Relaxed crystal structures

SmLuO3 (Pnma), relaxed in r2SCAN+rVV10:
{"group": "Pnma", "cell": {"a": 5.942, "b": 8.258, "c": 5.663}, "sites": [["Sm", "4c", 0.0578, 0.25, 0.4809], ["Lu", "4a", 0, 0, 0], ["O", "4c", 0.4362, 0.25, 0.6369], ["O", "8d", 0.1921, 0.5719, 0.6885]]}

SrZrO3 (Pnma), relaxed in r2SCAN+rVV10:
{"group": "Pnma", "cell": {"a": 5.823, "b": 8.189, "c": 5.781}, "sites": [["Sr", "4c", 0.0307, 0.25, 0.4934], ["Zr", "4a", 0, 0, 0], ["O", "4c", 0.4813, 0.25, 0.5752], ["O", "8d", 0.214, 0.5396, 0.7138]]}

SmAlO3 (Pnma), relaxed in r2SCAN+rVV10:
{"group": "Pnma", "cell": {"a": 5.271, "b": 7.451, "c": 5.278}, "sites": [["Sm", "4c", 0.0258, 0.25, 0.4936], ["Al", "4a", 0, 0, 0], ["O", "4c", 0.4911, 0.25, 0.5662], ["O", "8d", 0.2249, 0.5353, 0.7255]]}

LaScO3 (Pnma), relaxed in r2SCAN+rVV10:
{"group": "Pnma", "cell": {"a": 5.774, "b": 8.072, "c": 5.665}, "sites": [["La", "4c", 0.0432, 0.25, 0.4895], ["Sc", "4a", 0, 0, 0], ["O", "4c", 0.4688, 0.25, 0.5974], ["O", "8d", 0.2042, 0.5517, 0.7042]]}

SrHfO3 (Pnma), relaxed in r2SCAN+rVV10:
{"group": "Pnma", "cell": {"a": 5.779, "b": 8.141, "c": 5.753}, "sites": [["Sr", "4c", 0.0266, 0.25, 0.4945], ["Hf", "4a", 0, 0, 0], ["O", "4c", 0.4849, 0.25, 0.5698], ["O", "8d", 0.2169, 0.5366, 0.7168]]}

CaZrO3 (Pnma), relaxed in r2SCAN+rVV10:
{"group": "Pnma", "cell": {"a": 5.758, "b": 7.989, "c": 5.562}, "sites": [["Ca", "4c", 0.0523, 0.25, 0.4862], ["Zr", "4a", 0, 0, 0], ["O", "4c", 0.4577, 0.25, 0.609], ["O", "8d", 0.1995, 0.5578, 0.6966]]}

LaGaO3 (Pnma), relaxed in r2SCAN+rVV10:
{"group": "Pnma", "cell": {"a": 5.489, "b": 7.764, "c": 5.516}, "sites": [["La", "4c", 0.0197, 0.25, 0.4948], ["Ga", "4a", 0, 0, 0], ["O", "4c", -0.0083, 0.25, 0.93], ["O", "8d", 0.2264, 0.5375, 0.7269]]}

SmGaO3 (Pnma), relaxed in r2SCAN+rVV10:
{"group": "Pnma", "cell": {"a": 5.525, "b": 7.647, "c": 5.353}, "sites": [["Sm", "4c", 0.0554, 0.25, 0.4863], ["Ga", "4a", 0, 0, 0], ["O", "4c", 0.4768, 0.25, 0.5893], ["O", "8d", 0.2044, 0.5472, 0.704]]}

LaGaO3 (Pnma), relaxed in r2SCAN:
{"group": "Pnma", "cell": {"a": 5.511, "b": 7.794, "c": 5.526}, "sites": [["La", "4c", 0.0226, 0.25, 0.4943], ["Ga", "4a", 0, 0, 0], ["O", "4c", -0.0098, 0.25, 0.9293], ["O", "8d", 0.224, 0.5379, 0.7246]]}

YScO3 (Pnma), relaxed in r2SCAN+rVV10:
{"group": "Pnma", "cell": {"a": 5.706, "b": 7.876, "c": 5.408}, "sites": [["Y", "4c", 0.0638, 0.25, 0.4808], ["Sc", "4a", 0, 0, 0], ["O", "4c", 0.4439, 0.25, 0.6287], ["O", "8d", 0.1934, 0.567, 0.6901]]}

HoAlO3 (Pnma), relaxed in r2SCAN+rVV10:
{"group": "Pnma", "cell": {"a": 5.301, "b": 7.341, "c": 5.14}, "sites": [["Ho", "4c", 0.0545, 0.25, 0.4869], ["Al", "4a", 0, 0, 0], ["O", "4c", 0.4771, 0.25, 0.5873], ["O", "8d", 0.2056, 0.546, 0.7049]]}

ScAlO3 (Pnma), relaxed in r2SCAN+rVV10:
{"group": "Pnma", "cell": {"a": 5.214, "b": 7.184, "c": 4.917}, "sites": [["Sc", "4c", 0.0699, 0.25, 0.4785], ["Al", "4a", 0, 0, 0], ["O", "4c", 0.456, 0.25, 0.6203], ["O", "8d", 0.1946, 0.5613, 0.6909]]}
